Relaxed structures: Cmcm HfSi2(010) on Fm-3m Ag(100)

8 cells of HfSi2(010) on 13 of Ag(100), with [10-1] along [015]; the film is strained by +1.1% and +0.8% in the plane and −0.6% along its normal. The learned potential PET-MAD placed the film on the substrate, for up to three pairs of terminations. DFT then relaxed up to 6 Å on each side of the interface, with the rest of the substrate held and the rest of the film rigid, and the same atoms of each slab alone.

The interface (78 Ag, 32 Hf and 64 Si atoms), relaxed in r2SCAN+rVV10:
174
Lattice="-8.6606 -5.7737 0 5.7737 -8.6606 0 0 0 38.4" pbc="T T F"
Ag -1.446 -12.989 6.679
Ag -4.333 -10.102 6.679
Ag -1.446 -10.102 6.679
Ag 1.441 -10.102 6.679
Ag -7.22 -7.216 6.679
Ag -4.333 -7.216 6.679
Ag -1.446 -7.216 6.679
Ag 1.441 -7.216 6.679
Ag 4.328 -7.216 6.679
Ag -4.333 -4.329 6.679
Ag -1.446 -4.329 6.679
Ag 1.441 -4.329 6.679
Ag -1.446 -1.442 6.679
Ag -2.889 -11.548 8.687
Ag -0.002 -11.548 8.687
Ag -5.776 -8.661 8.687
Ag -2.889 -8.661 8.687
Ag -0.002 -8.661 8.687
Ag 2.885 -8.661 8.687
Ag -5.775 -5.774 8.687
Ag -2.889 -5.774 8.687
Ag -0.002 -5.774 8.687
Ag 2.885 -5.774 8.687
Ag -2.889 -2.887 8.687
Ag -0.002 -2.887 8.687
Ag -0.002 0 8.687
Ag -1.443 -12.989 10.733
Ag -4.33 -10.102 10.733
Ag -1.443 -10.102 10.733
Ag 1.444 -10.102 10.733
Ag -7.216 -7.215 10.733
Ag -4.33 -7.216 10.733
Ag -1.443 -7.215 10.733
Ag 1.444 -7.215 10.733
Ag 4.331 -7.215 10.733
Ag -4.33 -4.329 10.733
Ag -1.443 -4.329 10.733
Ag 1.444 -4.329 10.733
Ag -1.443 -1.442 10.733
Ag -2.887 -11.546 12.766
Ag 0.016 -11.517 12.764
Ag 2.868 -8.666 12.77
Ag -5.781 -8.639 12.77
Ag -2.915 -8.641 12.763
Ag 0.018 -8.648 12.771
Ag -8.633 -5.786 12.764
Ag -5.764 -5.791 12.77
Ag -2.884 -5.775 12.771
Ag 0.004 -5.768 12.771
Ag 2.871 -5.799 12.765
Ag -2.891 -2.887 12.77
Ag -0.004 -2.881 12.77
Ag -1.422 -7.211 14.746
Ag -4.331 -4.352 14.746
Ag 1.444 -4.301 14.748
Ag -1.469 -1.44 14.746
Ag -1.375 -12.973 14.755
Ag -4.396 -10.115 14.756
Ag -1.462 -10.032 14.753
Ag 4.343 -7.282 14.756
Ag -1.446 -4.327 14.834
Ag 1.459 -10.075 14.902
Ag -7.193 -7.23 14.899
Ag -4.356 -7.201 14.913
Ag 1.428 -7.237 14.906
Ag -2.885 -11.555 16.73
Ag -2.694 -14.296 16.804
Ag -0.146 -11.337 16.806
Ag -3.077 -8.813 16.816
Ag 3.029 -5.952 16.806
Ag 3.084 -8.911 17.006
Ag -6.039 -8.848 17.009
Ag -0.209 -8.388 17.004
Ag -2.518 -6.041 16.957
Ag -5.519 -5.556 17.009
Ag 0.262 -5.395 16.951
Ag -3.163 -3.258 16.956
Ag -0.382 -2.616 16.953
Si -1.454 -4.316 18.712
Si 1.431 -8.645 18.913
Si -5.788 -7.199 18.922
Si -2.223 -7.879 18.966
Si 2.114 -5.08 18.955
Si -5.029 -3.547 18.963
Si -0.695 -0.746 18.96
Si -2.904 -11.528 19.21
Hf -0.744 -10.054 19.71
Hf -4.375 -9.369 19.713
Hf 3.601 -7.232 19.712
Hf -0.045 -6.496 19.74
Hf -3.641 -5.721 19.738
Hf -7.204 -5.028 19.71
Hf 0.726 -2.904 19.737
Hf -2.869 -2.133 19.739
Si -3.263 -13.337 21.81
Si -1.094 -11.889 21.814
Si -4.71 -11.169 21.815
Si 1.071 -10.448 21.808
Si -2.541 -9.722 21.81
Si -6.149 -9.002 21.813
Si 3.231 -9.004 21.817
Si -0.373 -8.283 21.817
Si -3.984 -7.557 21.812
Si -7.594 -6.841 21.811
Si 1.788 -6.839 21.808
Si -1.822 -6.115 21.812
Si -5.428 -5.396 21.812
Si 0.344 -4.678 21.818
Si -3.26 -3.947 21.818
Si -1.094 -2.511 21.812
Hf -2.902 -11.53 23.935
Hf 1.429 -8.643 23.935
Hf -2.18 -7.921 23.935
Hf -5.789 -7.2 23.935
Hf 2.15 -5.034 23.935
Hf -1.458 -4.313 23.935
Hf -5.067 -3.591 23.935
Hf -0.737 -0.704 23.935
Si -0.736 -10.087 24.683
Si -4.345 -9.365 24.683
Si 3.594 -7.2 24.683
Si -0.015 -6.478 24.683
Si -3.623 -5.757 24.683
Si -7.232 -5.035 24.683
Si 0.707 -2.87 24.683
Si -2.902 -2.148 24.683
Si -1.093 -11.89 26.228
Si -4.702 -11.169 26.228
Si 3.237 -9.003 26.228
Si -0.372 -8.282 26.228
Si -3.98 -7.56 26.228
Si -7.589 -6.838 26.228
Si 0.35 -4.673 26.228
Si -3.259 -3.951 26.228
Hf -3.259 -13.332 26.977
Hf 1.071 -10.445 26.977
Hf -2.537 -9.723 26.977
Hf -6.146 -9.001 26.977
Hf 1.793 -6.836 26.977
Hf -1.815 -6.114 26.977
Hf -5.424 -5.393 26.977
Hf -1.094 -2.506 26.977
Si -2.899 -11.526 29.085
Si -0.733 -10.085 29.083
Si -4.341 -9.363 29.083
Si 1.431 -8.639 29.085
Si -2.177 -7.917 29.085
Si -5.786 -7.196 29.085
Si 3.598 -7.198 29.083
Si -0.011 -6.476 29.083
Si -3.619 -5.754 29.083
Si -7.228 -5.032 29.083
Si 2.153 -5.03 29.085
Si -1.456 -4.309 29.085
Si -5.064 -3.587 29.085
Si 0.711 -2.867 29.083
Si -2.898 -2.146 29.083
Si -0.734 -0.7 29.085
Hf -1.096 -11.891 31.145
Hf -4.704 -11.169 31.145
Hf 3.235 -9.004 31.145
Hf -0.374 -8.282 31.145
Hf -3.982 -7.561 31.145
Hf -7.591 -6.839 31.145
Hf 0.348 -4.674 31.145
Hf -3.261 -3.952 31.145
Si -3.26 -13.334 31.827
Si 1.07 -10.447 31.827
Si -2.538 -9.725 31.827
Si -6.147 -9.004 31.827
Si 1.792 -6.838 31.827
Si -1.817 -6.117 31.827
Si -5.425 -5.395 31.827
Si -1.095 -2.508 31.827

The strained slab of Cmcm HfSi2(010) alone (32 Hf and 64 Si atoms), relaxed in r2SCAN+rVV10:
96
Lattice="-8.6606 -5.7737 0 5.7737 -8.6606 0 0 0 25.92" pbc="T T F"
Si -2.906 -11.524 6.615
Si 1.424 -8.637 6.615
Si -2.185 -7.916 6.612
Si -5.793 -7.194 6.617
Si 2.146 -5.029 6.612
Si -1.463 -4.307 6.614
Si -5.072 -3.585 6.612
Si -0.741 -0.699 6.612
Hf -0.741 -10.081 7.25
Hf -4.35 -9.359 7.25
Hf 3.589 -7.194 7.25
Hf -0.019 -6.473 7.25
Hf -3.628 -5.751 7.25
Hf -7.237 -5.029 7.25
Hf 0.702 -2.864 7.25
Hf -2.906 -2.142 7.25
Si -3.267 -13.328 9.335
Si -1.102 -11.885 9.335
Si -4.71 -11.164 9.335
Si 1.063 -10.441 9.335
Si -2.545 -9.72 9.335
Si -6.154 -8.998 9.336
Si 3.228 -8.998 9.335
Si -0.38 -8.277 9.335
Si -3.989 -7.555 9.335
Si -7.597 -6.833 9.335
Si 1.785 -6.833 9.335
Si -1.824 -6.111 9.335
Si -5.432 -5.389 9.336
Si 0.342 -4.668 9.335
Si -3.267 -3.946 9.335
Si -1.102 -2.503 9.335
Hf -2.905 -11.524 11.441
Hf 1.425 -8.637 11.441
Hf -2.184 -7.915 11.441
Hf -5.792 -7.193 11.441
Hf 2.147 -5.028 11.441
Hf -1.462 -4.306 11.441
Hf -5.071 -3.585 11.441
Hf -0.74 -0.698 11.441
Si -0.74 -10.081 12.188
Si -4.349 -9.359 12.188
Si 3.59 -7.194 12.188
Si -0.019 -6.472 12.188
Si -3.627 -5.75 12.188
Si -7.236 -5.029 12.188
Si 0.703 -2.864 12.188
Si -2.905 -2.142 12.188
Si -1.097 -11.884 13.734
Si -4.706 -11.162 13.734
Si 3.233 -8.997 13.734
Si -0.375 -8.275 13.734
Si -3.984 -7.554 13.734
Si -7.593 -6.832 13.734
Si 0.346 -4.667 13.734
Si -3.262 -3.945 13.734
Hf -3.263 -13.325 14.483
Hf 1.068 -10.439 14.483
Hf -2.541 -9.717 14.483
Hf -6.15 -8.995 14.483
Hf 1.789 -6.83 14.483
Hf -1.819 -6.108 14.483
Hf -5.428 -5.386 14.483
Hf -1.097 -2.5 14.483
Si -2.903 -11.52 16.59
Si -0.736 -10.078 16.588
Si -4.345 -9.357 16.588
Si 1.428 -8.633 16.59
Si -2.181 -7.911 16.59
Si -5.789 -7.189 16.59
Si 3.594 -7.191 16.588
Si -0.014 -6.47 16.588
Si -3.623 -5.748 16.588
Si -7.232 -5.026 16.588
Si 2.149 -5.024 16.59
Si -1.459 -4.303 16.59
Si -5.068 -3.581 16.59
Si 0.707 -2.861 16.588
Si -2.901 -2.139 16.588
Si -0.737 -0.694 16.59
Hf -1.099 -11.885 18.651
Hf -4.708 -11.163 18.651
Hf 3.231 -8.998 18.651
Hf -0.378 -8.276 18.651
Hf -3.986 -7.555 18.651
Hf -7.595 -6.833 18.651
Hf 0.344 -4.668 18.651
Hf -3.264 -3.946 18.651
Si -3.264 -13.328 19.332
Si 1.066 -10.441 19.332
Si -2.542 -9.719 19.332
Si -6.151 -8.997 19.332
Si 1.788 -6.832 19.332
Si -1.82 -6.11 19.332
Si -5.429 -5.389 19.332
Si -1.099 -2.502 19.332

The interface (78 Ag, 32 Hf and 64 Si atoms), relaxed in r2SCAN+rVV10:
174
Lattice="-8.6606 -5.7737 0 5.7737 -8.6606 0 0 0 38.4" pbc="T T F"
Ag -1.446 -12.989 6.889
Ag -4.333 -10.102 6.889
Ag -1.446 -10.102 6.889
Ag 1.441 -10.102 6.889
Ag -7.22 -7.216 6.889
Ag -4.333 -7.216 6.889
Ag -1.446 -7.216 6.889
Ag 1.441 -7.216 6.889
Ag 4.328 -7.216 6.889
Ag -4.333 -4.329 6.889
Ag -1.446 -4.329 6.889
Ag 1.441 -4.329 6.889
Ag -1.446 -1.442 6.889
Ag -2.889 -11.548 8.897
Ag -0.002 -11.548 8.897
Ag -5.776 -8.661 8.897
Ag -2.889 -8.661 8.897
Ag -0.002 -8.661 8.897
Ag 2.885 -8.661 8.897
Ag -5.775 -5.774 8.897
Ag -2.889 -5.774 8.897
Ag -0.002 -5.774 8.897
Ag 2.885 -5.774 8.897
Ag -2.889 -2.887 8.897
Ag -0.002 -2.887 8.897
Ag -0.002 0 8.897
Ag -1.443 -12.989 10.943
Ag -4.33 -10.102 10.943
Ag -1.443 -10.102 10.943
Ag 1.444 -10.102 10.943
Ag -7.216 -7.215 10.943
Ag -4.33 -7.216 10.943
Ag -1.443 -7.215 10.943
Ag 1.444 -7.215 10.943
Ag 4.331 -7.215 10.943
Ag -4.33 -4.329 10.943
Ag -1.443 -4.329 10.943
Ag 1.444 -4.329 10.943
Ag -1.443 -1.442 10.943
Ag -0.017 -8.697 12.937
Ag 2.964 -8.658 12.937
Ag -0.056 -5.722 12.94
Ag 2.93 -5.677 12.947
Ag 0.023 -11.609 12.995
Ag -2.824 -11.511 12.96
Ag -5.765 -8.558 13.011
Ag -2.916 -8.642 12.963
Ag -2.95 -5.771 13.013
Ag -8.561 -5.737 13.003
Ag -2.857 -2.922 12.959
Ag 0.011 -2.818 12.965
Ag -5.753 -5.758 13.08
Ag 1.453 -7.167 14.718
Ag 1.53 -10.165 14.869
Ag -1.52 -7.238 14.921
Ag 4.455 -7.104 14.896
Ag 1.413 -4.187 14.912
Ag -1.405 -10.139 14.989
Ag -4.296 -9.967 15.011
Ag -1.482 -4.304 15.005
Ag -1.326 -1.38 14.98
Ag -1.355 -12.958 15.204
Ag -7.163 -7.108 15.231
Ag -4.296 -4.358 15.201
Ag -4.354 -7.17 15.253
Ag 0.154 -8.65 16.735
Ag 2.923 -8.497 16.704
Ag 2.833 -5.681 16.727
Ag 0.006 -5.838 16.762
Ag -2.781 -2.693 17.031
Ag -2.935 -11.423 17.076
Ag -2.707 -8.661 17.117
Ag 0.014 -2.925 17.057
Ag -2.97 -14.228 17.243
Ag 0.186 -11.395 17.188
Ag -5.835 -8.693 17.305
Ag -2.759 -5.826 17.279
Ag -5.738 -5.679 17.456
Si 1.564 -7.062 18.582
Si -1.342 -2.72 19.31
Hf -1.362 -12.133 19.426
Hf 2.948 -9.212 19.427
Hf -0.613 -8.378 19.406
Hf -4.207 -7.668 19.427
Hf -7.769 -7.083 19.433
Hf 3.722 -5.65 19.401
Hf 0.199 -4.874 19.416
Hf -3.592 -4.107 19.425
Si -2.777 -9.904 19.546
Si 0.763 -10.593 20.041
Si 5.133 -7.801 20.032
Si -2.025 -6.237 20.029
Si -6.314 -9.221 20.061
Si -5.682 -5.576 20.065
Si 1.194 -8.673 21.444
Si -1.68 -4.34 21.43
Si -3.105 -11.649 21.496
Si -2.442 -8.147 21.488
Si 1.933 -5.359 21.452
Si -0.974 -1.02 21.458
Si -5.993 -7.372 21.614
Si -5.336 -3.765 21.609
Hf -0.949 -10.237 22.341
Hf -4.592 -9.554 22.342
Hf 3.426 -7.406 22.348
Hf -0.305 -6.618 22.343
Hf -3.812 -5.915 22.327
Hf -7.509 -5.22 22.332
Hf 0.528 -3.08 22.337
Hf -3.186 -2.289 22.336
Si -3.491 -13.509 24.429
Si -1.33 -12.062 24.425
Si -4.939 -11.34 24.425
Si 0.839 -10.622 24.429
Si -2.77 -9.9 24.429
Si -6.378 -9.178 24.429
Si 3 -9.175 24.425
Si -0.608 -8.453 24.425
Si -4.217 -7.731 24.425
Si -7.825 -7.01 24.425
Si 1.561 -7.013 24.429
Si -2.048 -6.292 24.429
Si -5.657 -5.57 24.429
Si 0.113 -4.844 24.425
Si -3.495 -4.123 24.425
Si -1.326 -2.683 24.429
Hf -3.136 -11.703 26.521
Hf 1.194 -8.816 26.521
Hf -2.414 -8.095 26.521
Hf -6.023 -7.373 26.521
Hf 1.916 -5.208 26.521
Hf -1.693 -4.486 26.521
Hf -5.301 -3.764 26.521
Hf -0.971 -0.877 26.521
Si -0.971 -10.26 27.269
Si -4.579 -9.538 27.269
Si 3.36 -7.373 27.269
Si -0.249 -6.651 27.269
Si -3.858 -5.93 27.269
Si -7.466 -5.208 27.269
Si 0.473 -3.043 27.269
Si -3.136 -2.321 27.269
Si -1.331 -12.063 28.841
Si -4.94 -11.341 28.841
Si 2.999 -9.176 28.841
Si -0.61 -8.454 28.841
Si -4.218 -7.733 28.841
Si -7.827 -7.011 28.841
Si 0.112 -4.846 28.841
Si -3.497 -4.124 28.841
Hf -3.496 -13.507 29.48
Hf 0.834 -10.62 29.48
Hf -2.775 -9.898 29.48
Hf -6.383 -9.176 29.48
Hf 1.556 -7.011 29.48
Hf -2.053 -6.289 29.48
Hf -5.661 -5.568 29.48
Hf -1.331 -2.681 29.48
Si -3.129 -11.697 31.62
Si -0.973 -10.258 31.613
Si -4.582 -9.536 31.613
Si 1.201 -8.81 31.62
Si -2.407 -8.088 31.62
Si -6.016 -7.366 31.62
Si 3.357 -7.371 31.613
Si -0.251 -6.649 31.613
Si -3.86 -5.927 31.613
Si -7.469 -5.205 31.613
Si 1.923 -5.201 31.62
Si -1.686 -4.479 31.62
Si -5.294 -3.758 31.62
Si 0.47 -3.04 31.613
Si -3.138 -2.319 31.613
Si -0.964 -0.871 31.62

The strained slab of Cmcm HfSi2(010) alone (32 Hf and 64 Si atoms), relaxed in r2SCAN+rVV10:
96
Lattice="-8.6606 -5.7737 0 5.7737 -8.6606 0 0 0 26.88" pbc="T T F"
Si -3.397 -13.381 7.09
Si 0.933 -10.494 7.145
Si -6.284 -9.051 7.14
Si -1.954 -6.164 7.089
Hf -1.239 -11.944 7.821
Hf -4.836 -11.224 7.82
Hf 3.107 -9.045 7.821
Hf -0.515 -8.32 7.821
Hf -4.112 -7.602 7.82
Hf -7.732 -6.878 7.821
Hf 0.205 -4.727 7.821
Hf -3.392 -4.008 7.821
Si -2.676 -9.773 8.506
Si 1.655 -6.886 8.502
Si -5.562 -5.443 8.502
Si -1.232 -2.556 8.506
Si -3.068 -11.737 9.82
Si 1.264 -8.844 9.821
Si -2.283 -7.81 9.821
Si -5.953 -7.4 9.82
Si 2.047 -4.929 9.82
Si -1.624 -4.52 9.82
Si -5.17 -3.486 9.821
Si -0.839 -0.593 9.821
Hf -0.954 -10.117 10.74
Hf -4.397 -9.429 10.741
Hf 3.37 -7.229 10.741
Hf -0.06 -6.543 10.741
Hf -3.847 -5.786 10.741
Hf -7.277 -5.1 10.741
Hf 0.49 -2.9 10.74
Hf -2.953 -2.212 10.74
Si -3.395 -13.384 12.836
Si -1.234 -11.936 12.832
Si -4.843 -11.215 12.832
Si 0.935 -10.497 12.836
Si -2.674 -9.775 12.836
Si -6.282 -9.053 12.836
Si 3.096 -9.05 12.832
Si -0.512 -8.328 12.832
Si -4.121 -7.606 12.832
Si -7.729 -6.884 12.832
Si 1.657 -6.888 12.836
Si -1.952 -6.166 12.836
Si -5.56 -5.445 12.836
Si 0.21 -4.719 12.832
Si -3.399 -3.998 12.832
Si -1.23 -2.558 12.836
Hf -3.04 -11.578 14.928
Hf 1.29 -8.691 14.928
Hf -2.318 -7.969 14.928
Hf -5.927 -7.248 14.928
Hf 2.012 -5.082 14.928
Hf -1.597 -4.361 14.928
Hf -5.205 -3.639 14.928
Hf -0.875 -0.752 14.928
Si -0.875 -10.135 15.676
Si -4.483 -9.413 15.676
Si 3.456 -7.248 15.676
Si -0.153 -6.526 15.676
Si -3.761 -5.805 15.676
Si -7.37 -5.083 15.676
Si 0.569 -2.918 15.676
Si -3.04 -2.196 15.676
Si -1.235 -11.938 17.248
Si -4.844 -11.216 17.248
Si 3.095 -9.051 17.248
Si -0.514 -8.329 17.248
Si -4.122 -7.607 17.248
Si -7.731 -6.886 17.248
Si 0.208 -4.721 17.248
Si -3.4 -3.999 17.248
Hf -3.4 -13.381 17.887
Hf 0.93 -10.495 17.887
Hf -2.678 -9.773 17.887
Hf -6.287 -9.051 17.887
Hf 1.652 -6.886 17.887
Hf -1.957 -6.164 17.887
Hf -5.565 -5.442 17.887
Hf -1.235 -2.556 17.887
Si -3.033 -11.572 20.027
Si -0.877 -10.132 20.02
Si -4.486 -9.411 20.02
Si 1.297 -8.685 20.027
Si -2.311 -7.963 20.027
Si -5.92 -7.241 20.027
Si 3.453 -7.245 20.02
Si -0.155 -6.524 20.02
Si -3.764 -5.802 20.02
Si -7.372 -5.08 20.02
Si 2.019 -5.076 20.027
Si -1.589 -4.354 20.027
Si -5.198 -3.633 20.027
Si 0.567 -2.915 20.02
Si -3.042 -2.193 20.02
Si -0.868 -0.746 20.027

The interface (78 Ag, 32 Hf and 64 Si atoms), relaxed in r2SCAN+rVV10:
174
Lattice="-8.6606 -5.7737 0 5.7737 -8.6606 0 0 0 38.4" pbc="T T F"
Ag -1.446 -12.989 6.967
Ag -4.333 -10.102 6.967
Ag -1.446 -10.102 6.967
Ag 1.441 -10.102 6.967
Ag -7.22 -7.216 6.967
Ag -4.333 -7.216 6.967
Ag -1.446 -7.216 6.967
Ag 1.441 -7.216 6.967
Ag 4.328 -7.216 6.967
Ag -4.333 -4.329 6.967
Ag -1.446 -4.329 6.967
Ag 1.441 -4.329 6.967
Ag -1.446 -1.442 6.967
Ag -2.889 -11.548 8.975
Ag -0.002 -11.548 8.975
Ag -5.776 -8.661 8.975
Ag -2.889 -8.661 8.975
Ag -0.002 -8.661 8.975
Ag 2.885 -8.661 8.975
Ag -5.775 -5.774 8.975
Ag -2.889 -5.774 8.975
Ag -0.002 -5.774 8.975
Ag 2.885 -5.774 8.975
Ag -2.889 -2.887 8.975
Ag -0.002 -2.887 8.975
Ag -0.002 0 8.975
Ag -1.443 -12.989 11.02
Ag -4.33 -10.102 11.02
Ag -1.443 -10.102 11.02
Ag 1.444 -10.102 11.02
Ag -7.216 -7.215 11.02
Ag -4.33 -7.216 11.02
Ag -1.443 -7.215 11.02
Ag 1.444 -7.215 11.02
Ag 4.331 -7.215 11.02
Ag -4.33 -4.329 11.02
Ag -1.443 -4.329 11.02
Ag 1.444 -4.329 11.02
Ag -1.443 -1.442 11.02
Ag -2.897 -5.77 13.049
Ag -0.004 -5.777 13.023
Ag 2.899 -5.776 13.048
Ag 0.002 -2.88 13.034
Ag -2.877 -14.411 13.058
Ag -0.017 -11.559 13.063
Ag -2.866 -11.549 13.061
Ag -5.771 -8.659 13.055
Ag -2.879 -8.671 13.063
Ag -0.008 -8.681 13.055
Ag 2.888 -8.66 13.067
Ag -5.789 -5.757 13.062
Ag -2.897 -2.888 13.055
Ag 1.423 -7.202 15.048
Ag -1.418 -1.445 15.048
Ag -4.306 -10.132 15.082
Ag 1.404 -10.138 15.079
Ag -7.236 -7.191 15.082
Ag -4.34 -7.202 15.052
Ag -1.424 -7.221 15.066
Ag 4.375 -7.189 15.096
Ag -4.368 -4.324 15.112
Ag -1.437 -4.346 15.057
Ag 1.421 -4.336 15.051
Ag -1.439 -12.964 15.208
Ag -1.445 -10.15 15.155
Ag -5.745 -8.725 17.033
Ag 2.861 -8.663 16.983
Ag 0.015 -8.71 17.135
Ag -2.876 -8.569 17.084
Ag 2.845 -5.804 17.112
Ag -2.943 -5.74 17.089
Ag -2.801 -2.862 17.082
Ag 0.044 -2.866 17.134
Ag 5.691 -8.616 17.206
Ag -5.832 -5.907 17.206
Ag -0.039 -5.791 17.174
Ag 0.13 -11.638 17.373
Ag -2.926 -11.421 17.368
Si -4.171 -7.091 19.336
Si -4.95 -10.719 19.416
Si 0.828 -9.932 19.41
Si -0.619 -7.818 19.446
Si 1.582 -6.376 19.397
Si -2.013 -5.627 19.447
Si 0.141 -4.217 19.417
Si -1.309 -2.075 19.369
Si -3.45 -12.934 19.453
Si -1.332 -11.43 19.501
Si -2.757 -9.273 19.481
Si -6.363 -8.569 19.457
Si 3.016 -8.543 19.464
Si -7.74 -6.368 19.458
Si -5.632 -4.889 19.495
Si -3.446 -3.488 19.451
Hf 2.659 -10.343 21.533
Hf -4.556 -8.906 21.534
Hf 3.389 -6.747 21.542
Hf -0.225 -6.018 21.548
Hf -3.83 -5.29 21.545
Hf 0.503 -2.406 21.539
Hf -1.663 -13.235 21.575
Hf -0.955 -9.624 21.563
Si 0.502 -11.785 22.271
Si -3.119 -11.071 22.269
Si 4.829 -8.909 22.27
Si 1.217 -8.18 22.27
Si -2.395 -7.457 22.265
Si -5.99 -6.742 22.267
Si 1.942 -4.577 22.262
Si -1.665 -3.849 22.263
Si -2.754 -9.263 23.849
Si -6.358 -8.545 23.845
Si -2.027 -5.655 23.848
Si -1.306 -2.051 23.85
Si -3.475 -12.874 23.854
Si 0.861 -9.985 23.854
Si 1.58 -6.376 23.85
Si -5.632 -4.936 23.852
Hf -1.306 -11.43 24.572
Hf -4.915 -10.708 24.572
Hf 3.024 -8.543 24.572
Hf -0.585 -7.821 24.572
Hf -4.193 -7.1 24.572
Hf -7.802 -6.378 24.572
Hf 0.137 -4.213 24.572
Hf -3.472 -3.491 24.572
Si -1.669 -13.234 26.663
Si 0.5 -11.795 26.667
Si -3.109 -11.073 26.667
Si 2.661 -10.348 26.663
Si -0.948 -9.626 26.663
Si -4.556 -8.904 26.663
Si 4.83 -8.908 26.667
Si 1.221 -8.186 26.667
Si -2.387 -7.465 26.667
Si -5.996 -6.743 26.667
Si 3.383 -6.739 26.663
Si -0.226 -6.017 26.663
Si -3.834 -5.295 26.663
Si 1.943 -4.578 26.667
Si -1.666 -3.856 26.667
Si 0.496 -2.409 26.663
Hf -3.475 -12.879 28.73
Hf 0.856 -9.992 28.73
Hf -2.753 -9.27 28.73
Hf -6.362 -8.548 28.73
Hf 1.577 -6.383 28.73
Hf -2.031 -5.661 28.73
Hf -5.64 -4.94 28.73
Hf -1.309 -2.053 28.73
Si -1.311 -11.435 29.546
Si -4.919 -10.713 29.546
Si 3.02 -8.548 29.546
Si -0.589 -7.826 29.546
Si -4.197 -7.105 29.546
Si -7.806 -6.383 29.546
Si 0.133 -4.218 29.546
Si -3.476 -3.496 29.546
Si -1.674 -13.24 31.34
Si 2.657 -10.353 31.34
Si -0.952 -9.631 31.34
Si -4.561 -8.909 31.34
Si 3.378 -6.744 31.34
Si -0.23 -6.022 31.34
Si -3.839 -5.301 31.34
Si 0.492 -2.414 31.34
Hf 0.49 -11.796 31.528
Hf -3.118 -11.075 31.528
Hf 4.821 -8.909 31.528
Hf 1.212 -8.188 31.528
Hf -2.396 -7.466 31.528
Hf -6.005 -6.744 31.528
Hf 1.934 -4.579 31.528
Hf -1.675 -3.857 31.528

The strained slab of Cmcm HfSi2(010) alone (32 Hf and 64 Si atoms), relaxed in r2SCAN+rVV10:
96
Lattice="-8.6606 -5.7737 0 5.7737 -8.6606 0 0 0 25.6" pbc="T T F"
Si -3.475 -12.879 6.693
Si -1.31 -11.434 6.719
Si -4.919 -10.712 6.719
Si 0.855 -9.992 6.693
Si -2.754 -9.27 6.693
Si -6.362 -8.548 6.693
Si 3.02 -8.547 6.719
Si -0.588 -7.825 6.719
Si -4.197 -7.103 6.719
Si -7.806 -6.382 6.719
Si 1.577 -6.383 6.693
Si -2.032 -5.661 6.693
Si -5.64 -4.94 6.693
Si 0.133 -4.216 6.719
Si -3.475 -3.495 6.719
Si -1.31 -2.053 6.693
Hf -1.671 -13.239 8.891
Hf 2.659 -10.352 8.891
Hf -0.949 -9.631 8.891
Hf -4.558 -8.909 8.891
Hf 3.381 -6.744 8.891
Hf -0.228 -6.022 8.891
Hf -3.836 -5.3 8.891
Hf 0.494 -2.413 8.891
Si 0.494 -11.796 9.484
Si -3.115 -11.074 9.484
Si 4.824 -8.909 9.484
Si 1.216 -8.187 9.484
Si -2.393 -7.465 9.484
Si -6.002 -6.744 9.484
Si 1.937 -4.579 9.484
Si -1.671 -3.857 9.484
Si -3.475 -12.879 11.11
Si 0.855 -9.992 11.11
Si -2.754 -9.27 11.11
Si -6.362 -8.548 11.11
Si 1.577 -6.383 11.11
Si -2.032 -5.661 11.11
Si -5.64 -4.94 11.11
Si -1.31 -2.053 11.11
Hf -1.31 -11.435 11.87
Hf -4.919 -10.713 11.87
Hf 3.02 -8.548 11.87
Hf -0.588 -7.826 11.87
Hf -4.197 -7.105 11.87
Hf -7.806 -6.383 11.87
Hf 0.133 -4.218 11.87
Hf -3.475 -3.496 11.87
Si -1.673 -13.239 13.961
Si 0.496 -11.8 13.965
Si -3.113 -11.078 13.965
Si 2.657 -10.353 13.961
Si -0.951 -9.631 13.961
Si -4.56 -8.909 13.961
Si 4.826 -8.913 13.965
Si 1.218 -8.191 13.965
Si -2.391 -7.47 13.965
Si -6 -6.748 13.965
Si 3.379 -6.744 13.961
Si -0.23 -6.022 13.961
Si -3.838 -5.301 13.961
Si 1.939 -4.583 13.965
Si -1.669 -3.861 13.965
Si 0.492 -2.414 13.961
Hf -3.478 -12.883 16.028
Hf 0.852 -9.997 16.028
Hf -2.757 -9.275 16.028
Hf -6.365 -8.553 16.028
Hf 1.574 -6.388 16.028
Hf -2.035 -5.666 16.028
Hf -5.643 -4.945 16.028
Hf -1.313 -2.058 16.028
Si -1.314 -11.44 16.844
Si -4.923 -10.718 16.844
Si 3.016 -8.553 16.844
Si -0.593 -7.831 16.844
Si -4.201 -7.109 16.844
Si -7.81 -6.388 16.844
Si 0.129 -4.223 16.844
Si -3.479 -3.501 16.844
Si -1.677 -13.245 18.637
Si 2.653 -10.358 18.637
Si -0.956 -9.636 18.637
Si -4.564 -8.914 18.637
Si 3.375 -6.749 18.637
Si -0.234 -6.027 18.637
Si -3.842 -5.306 18.637
Si 0.488 -2.419 18.637
Hf 0.487 -11.801 18.826
Hf -3.122 -11.079 18.826
Hf 4.817 -8.914 18.826
Hf 1.208 -8.193 18.826
Hf -2.4 -7.471 18.826
Hf -6.009 -6.749 18.826
Hf 1.93 -4.584 18.826
Hf -1.678 -3.862 18.826
